Relaxed structures from a DFT study of these cases:
- an inhibitor layer of hexafluoroacetylacetone (enol) (bound by Hhfac → C5HO2F6* + ½ H2) on bare Cu(111)
- a full inhibitor layer of hexafluoroacetylacetone (enol) (bound by Hhfac → C5HO2F6* + ½ H2) on bare Cu(111)

They can include metastable forms and reference structures, such as a clean host or a free molecule. Learned potentials proposed many of the starting structures, and made any amorphous part.

A slab (C15Cu108F18H3O6), relaxed in r2SCAN+rVV10 with the first 54 atoms held:
150
Lattice="13.0813 0 0 -6.5407 11.3288 0 0 0 25" pbc="T T F"
Cu 2.907 0 6
Cu 7.267 0 6
Cu 11.628 0 6
Cu 0.727 1.259 6
Cu 5.087 1.259 6
Cu 9.448 1.259 6
Cu -1.454 2.518 6
Cu 2.907 2.518 6
Cu 7.267 2.518 6
Cu 0.727 3.776 6
Cu 5.087 3.776 6
Cu 9.448 3.776 6
Cu -1.454 5.035 6
Cu 2.907 5.035 6
Cu 7.267 5.035 6
Cu -3.634 6.294 6
Cu 0.727 6.294 6
Cu 5.087 6.294 6
Cu -1.454 7.553 6
Cu 2.907 7.553 6
Cu 7.267 7.553 6
Cu -3.634 8.811 6
Cu 0.727 8.811 6
Cu 5.087 8.811 6
Cu -5.814 10.07 6
Cu -1.453 10.07 6
Cu 2.907 10.07 6
Cu 1.454 0 8.056
Cu 5.814 0 8.056
Cu 10.174 0 8.056
Cu -0.727 1.259 8.056
Cu 3.634 1.259 8.056
Cu 7.994 1.259 8.056
Cu 1.454 2.518 8.056
Cu 5.814 2.518 8.056
Cu 10.174 2.518 8.056
Cu -0.727 3.776 8.056
Cu 3.634 3.776 8.056
Cu 7.994 3.776 8.056
Cu -2.907 5.035 8.056
Cu 1.454 5.035 8.056
Cu 5.814 5.035 8.056
Cu -0.727 6.294 8.056
Cu 3.634 6.294 8.056
Cu 7.994 6.294 8.056
Cu -2.907 7.553 8.056
Cu 1.454 7.553 8.056
Cu 5.814 7.553 8.056
Cu -5.087 8.811 8.056
Cu -0.727 8.811 8.056
Cu 3.634 8.811 8.056
Cu -2.907 10.07 8.056
Cu 1.454 10.07 8.056
Cu 5.814 10.07 8.056
Cu 2.179 1.233 10.113
Cu 6.537 1.241 10.089
Cu 10.897 1.251 10.078
Cu -0.005 2.509 10.078
Cu 4.353 2.498 10.087
Cu 8.725 2.517 10.112
Cu 2.174 3.769 10.082
Cu 6.541 3.769 10.106
Cu 10.889 3.782 10.144
Cu -0.022 5.023 10.117
Cu 4.354 5.017 10.084
Cu 8.716 5.019 10.136
Cu -2.184 6.278 10.147
Cu 2.176 6.281 10.088
Cu 6.534 6.279 10.088
Cu -0.011 7.538 10.11
Cu 4.357 7.542 10.084
Cu 8.714 7.536 10.1
Cu -2.188 8.795 10.095
Cu 2.183 8.797 10.085
Cu 6.542 8.81 10.119
Cu -4.369 10.062 10.145
Cu 0.004 10.054 10.079
Cu 4.354 10.064 10.084
Cu -2.199 11.316 10.105
Cu 2.176 11.316 10.083
Cu 6.543 11.302 10.114
Cu 9.45 1.207 12.103
Cu 0.708 1.261 12.113
Cu 5.103 1.263 12.122
Cu 2.899 2.523 12.105
Cu 7.244 2.476 12.126
Cu 11.643 2.459 12.104
Cu 0.743 3.742 12.109
Cu 5.05 3.755 12.124
Cu 2.891 5.018 12.127
Cu 7.178 4.968 12.144
Cu 9.465 6.245 12.127
Cu 0.761 6.282 12.127
Cu 5.017 6.276 12.104
Cu 2.893 7.539 12.135
Cu 7.187 7.568 12.096
Cu -3.638 8.823 12.105
Cu 0.761 8.812 12.126
Cu 5.029 8.799 12.112
Cu -1.397 10.081 12.078
Cu 2.898 10.05 12.126
Cu 0.739 11.315 12.124
Cu 5.062 11.313 12.116
Cu 2.906 0.014 12.199
Cu 9.447 3.714 12.209
Cu -1.417 4.996 12.234
Cu -1.368 7.568 12.16
Cu 7.233 10.078 12.227
O 7.901 6.364 13.635
O -2.789 7.756 13.728
O -3.141 11.266 14.13
O 9.201 3.753 14.188
O -1.377 5.193 14.236
O -5.58 9.691 14.183
C 7.971 6.489 14.912
F 3.955 2.508 15.038
F 1.085 3.509 15.01
C -2.921 7.559 14.976
C 2.842 0.427 15.149
F 9.497 0.75 15.118
C 9.803 3.098 15.076
C -1.14 4.315 15.11
F 5.002 9.828 15.092
F 5.649 6.631 15.22
F -0.647 8.21 15.152
C -5.788 10.458 15.162
F 7.73 1.974 15.405
F 6.544 4.666 15.379
C 11.096 3.304 15.564
F 0.815 5.568 15.634
C 6.74 5.966 15.646
C -4.044 7.024 15.61
C 1.583 0.128 15.67
C 9.034 1.9 15.668
C 0.279 4.352 15.712
C 3.706 1.474 15.872
C -1.755 8.01 15.862
C 5.991 10.166 15.931
F 4.885 0.946 16.217
H 11.451 2.653 16.351
H 1.257 0.665 16.547
F -2.074 9.169 16.47
H 9.016 7.001 16.69
F 5.567 11.207 16.664
F -1.491 7.111 16.822
F 6.186 9.13 16.768
F 9.193 1.799 16.994
F 3.132 1.973 16.972
F 0.315 3.951 16.988
F 6.828 6.112 16.969

A slab (C15Cu108F18H3O6), relaxed in r2SCAN+rVV10 with the first 54 atoms held:
150
Lattice="13.0813 0 0 -6.5407 11.3288 0 0 0 25" pbc="T T F"
Cu 2.907 0 6
Cu 7.267 0 6
Cu 11.628 0 6
Cu 0.727 1.259 6
Cu 5.087 1.259 6
Cu 9.448 1.259 6
Cu -1.454 2.518 6
Cu 2.907 2.518 6
Cu 7.267 2.518 6
Cu 0.727 3.776 6
Cu 5.087 3.776 6
Cu 9.448 3.776 6
Cu -1.454 5.035 6
Cu 2.907 5.035 6
Cu 7.267 5.035 6
Cu -3.634 6.294 6
Cu 0.727 6.294 6
Cu 5.087 6.294 6
Cu -1.454 7.553 6
Cu 2.907 7.553 6
Cu 7.267 7.553 6
Cu -3.634 8.811 6
Cu 0.727 8.811 6
Cu 5.087 8.811 6
Cu -5.814 10.07 6
Cu -1.453 10.07 6
Cu 2.907 10.07 6
Cu 1.454 0 8.056
Cu 5.814 0 8.056
Cu 10.174 0 8.056
Cu -0.727 1.259 8.056
Cu 3.634 1.259 8.056
Cu 7.994 1.259 8.056
Cu 1.454 2.518 8.056
Cu 5.814 2.518 8.056
Cu 10.174 2.518 8.056
Cu -0.727 3.776 8.056
Cu 3.634 3.776 8.056
Cu 7.994 3.776 8.056
Cu -2.907 5.035 8.056
Cu 1.454 5.035 8.056
Cu 5.814 5.035 8.056
Cu -0.727 6.294 8.056
Cu 3.634 6.294 8.056
Cu 7.994 6.294 8.056
Cu -2.907 7.553 8.056
Cu 1.454 7.553 8.056
Cu 5.814 7.553 8.056
Cu -5.087 8.811 8.056
Cu -0.727 8.811 8.056
Cu 3.634 8.811 8.056
Cu -2.907 10.07 8.056
Cu 1.454 10.07 8.056
Cu 5.814 10.07 8.056
Cu 2.178 1.24 10.105
Cu 10.891 1.237 10.104
Cu 6.513 1.261 10.104
Cu -0.001 2.492 10.103
Cu 4.348 2.494 10.119
Cu 8.713 2.503 10.096
Cu 2.172 3.755 10.099
Cu 6.529 3.769 10.086
Cu 10.888 3.765 10.081
Cu -0.017 5.02 10.072
Cu 4.346 5.022 10.081
Cu 8.707 5.021 10.088
Cu -2.197 6.277 10.078
Cu 2.177 6.295 10.107
Cu 6.526 6.28 10.085
Cu 4.338 7.546 10.13
Cu 8.716 7.538 10.082
Cu -0.002 7.551 10.099
Cu -2.179 8.807 10.096
Cu 2.167 8.801 10.143
Cu 6.534 8.796 10.096
Cu -4.376 10.058 10.111
Cu -0.007 10.052 10.111
Cu 4.364 10.056 10.107
Cu -2.171 11.32 10.145
Cu 2.18 11.319 10.087
Cu 6.535 11.313 10.145
Cu 7.262 0.028 12.064
Cu 11.645 0.043 12.15
Cu 9.409 1.317 12.141
Cu 2.907 2.54 12.133
Cu 7.264 2.542 12.123
Cu 11.608 2.543 12.109
Cu 0.694 3.794 12.101
Cu 5.088 3.792 12.11
Cu 9.436 3.781 12.134
Cu -1.479 5.017 12.127
Cu 2.9 5.015 12.124
Cu 7.262 5.015 12.137
Cu 0.694 6.244 12.092
Cu 5.092 6.251 12.125
Cu 9.437 6.258 12.132
Cu -1.491 7.482 12.089
Cu 7.288 7.478 12.1
Cu 5.077 8.743 12.122
Cu -3.636 8.754 12.119
Cu 2.884 10.074 12.101
Cu -3.627 11.255 12.132
Cu 0.705 1.27 12.17
Cu 5.092 1.265 12.213
Cu 2.897 7.497 12.218
Cu 0.709 8.773 12.169
Cu -5.771 10.024 12.162
Cu -1.479 10.029 12.176
O 2.088 1.461 13.8
O 6.005 9.567 13.791
O 3.685 11.119 13.762
O -0.248 9.295 13.93
O 2.409 8.21 14.084
O 4.962 1.354 14.206
C 2.166 1.931 14.99
F 0.355 3.443 15.041
C 5.84 9.663 15.048
C 3.713 10.845 15.007
C 1.913 7.675 15.112
C -0.308 8.733 15.063
F 1.399 11.305 15.103
C 4.616 1.946 15.246
F 2.623 5.416 15.187
F -2.596 8.182 15.188
F -0.1 1.349 15.36
F 6.805 2.832 15.407
F 7.408 7.953 15.472
C 0.815 2.304 15.603
F -4.997 10.006 15.649
C 3.311 2.2 15.71
F 4.096 6.926 15.677
C 0.657 7.927 15.667
F -2.037 10.209 15.712
C 4.72 10.176 15.69
C 9.082 0.102 15.797
C 2.801 6.614 15.79
C -1.646 8.932 15.784
C 7.039 9.181 15.862
F 9.289 1.41 16.013
C 5.778 2.406 16.15
H 0.414 7.47 16.613
H 3.201 2.658 16.681
H 4.658 10.105 16.766
F 6.209 1.385 16.911
F 0.867 2.497 16.922
F 5.424 3.404 16.975
F 2.372 10.835 16.984
F 2.522 6.454 17.089
F -1.603 8.582 17.074
F 6.8 9.149 17.176
